Relaxed structures: Al0.625Ga0.375N/In0.0625Al0.9375N on Al0.625Ga0.375N(10−10)

Each layer is strained to the substrate's lattice, and an alloy is one quasirandom cell.

A superlattice of the two layers (Al50Ga12In2N64), relaxed in r2SCAN:
128
Lattice="10.098 0 0 0 6.264 0 0 0 21.6624" pbc="T T T"
N 0.692 1.55 0.943
Al 3.772 1.565 0.879
N 5.68 1.564 0.887
Ga 8.828 1.56 0.9
N 0.691 4.714 0.943
Al 3.772 4.699 0.879
N 5.68 4.7 0.887
Ga 8.828 4.704 0.9
N 3.159 0 1.746
N 3.155 3.132 1.742
Al 1.265 0 1.833
Al 6.283 0 1.777
N 8.176 0 1.846
Al 1.259 3.132 1.811
Al 6.286 3.132 1.771
N 8.182 3.132 1.836
N 0.649 0 3.617
Ga 3.762 0 3.603
N 5.701 0 3.56
Al 8.845 0 3.604
N 0.651 3.132 3.607
Ga 3.76 3.132 3.599
N 5.701 3.132 3.556
Al 8.845 3.132 3.6
Al 1.236 1.566 4.511
N 3.127 1.566 4.549
Ga 6.315 1.567 4.509
N 8.271 1.567 4.478
Al 1.236 4.699 4.511
N 3.127 4.698 4.549
Ga 6.315 4.698 4.509
N 8.271 4.697 4.478
N 0.692 1.563 6.319
Al 3.764 1.564 6.323
Ga 8.837 1.566 6.336
N 0.692 4.702 6.319
Al 3.764 4.7 6.323
Ga 8.837 4.698 6.336
N 5.668 1.565 6.353
N 5.668 4.699 6.353
Al 1.261 0 7.22
N 3.153 0 7.192
Al 6.283 0 7.222
Al 1.264 3.132 7.197
N 3.156 3.132 7.185
Al 6.281 3.132 7.217
N 8.178 0 7.275
N 8.172 3.132 7.268
N 0.65 0 9.017
Ga 3.751 0 9.05
N 5.696 0 9.005
Al 8.842 0 9.042
N 0.645 3.132 8.966
Ga 3.753 3.132 9.041
N 5.695 3.132 8.998
Al 8.843 3.132 9.03
Al 1.218 1.592 9.898
Ga 6.327 1.569 9.942
N 8.277 1.569 9.932
Al 1.218 4.672 9.898
Ga 6.327 4.695 9.942
N 8.277 4.695 9.932
N 3.118 1.567 10.008
N 3.118 4.697 10.008
N 0.566 1.705 11.646
N 0.566 4.559 11.646
Al 8.792 1.589 11.745
Al 8.792 4.675 11.745
Al 3.819 1.586 11.763
N 5.714 1.58 11.792
Al 3.819 4.678 11.763
N 5.714 4.684 11.792
In 1.269 0 12.616
N 8.224 0 12.645
Al 1.242 3.132 12.628
N 3.386 0 12.668
Al 6.296 0 12.67
N 3.165 3.132 12.663
Al 6.306 3.132 12.684
N 8.195 3.132 12.667
N 0.651 3.132 14.449
Al 3.824 0 14.487
N 5.725 0 14.483
Al 8.785 0 14.472
Al 3.762 3.132 14.466
N 5.674 3.132 14.473
Al 8.823 3.132 14.455
N 0.571 0 14.584
N 8.198 1.578 15.345
N 8.198 4.686 15.345
Al 1.238 1.557 15.363
N 3.166 1.561 15.364
Al 6.305 1.573 15.359
Al 1.238 4.707 15.363
N 3.166 4.703 15.364
Al 6.305 4.691 15.359
N 0.568 1.451 17.099
Al 3.825 1.549 17.15
Al 8.783 1.55 17.146
Al 3.825 4.715 17.15
Al 8.783 4.714 17.146
N 0.568 4.813 17.099
N 5.724 1.556 17.158
N 5.724 4.708 17.158
N 3.164 0 18.044
Al 1.237 0 18.051
Al 6.304 0 18.064
N 8.195 0 18.06
In 1.263 3.132 18.111
N 3.385 3.132 18.058
Al 6.296 3.132 18.061
N 8.225 3.132 18.058
Al 3.763 0 19.847
Al 8.82 0 19.844
N 0.646 0 19.873
N 5.67 0 19.853
Al 3.829 3.132 19.878
N 5.725 3.132 19.876
Al 8.777 3.132 19.884
N 0.559 3.132 20.089
N 8.182 1.548 20.72
N 3.168 1.57 20.739
N 3.167 4.694 20.739
N 8.182 4.716 20.72
Al 1.252 1.551 20.811
Al 6.287 1.553 20.754
Al 1.252 4.713 20.812
Al 6.287 4.711 20.754
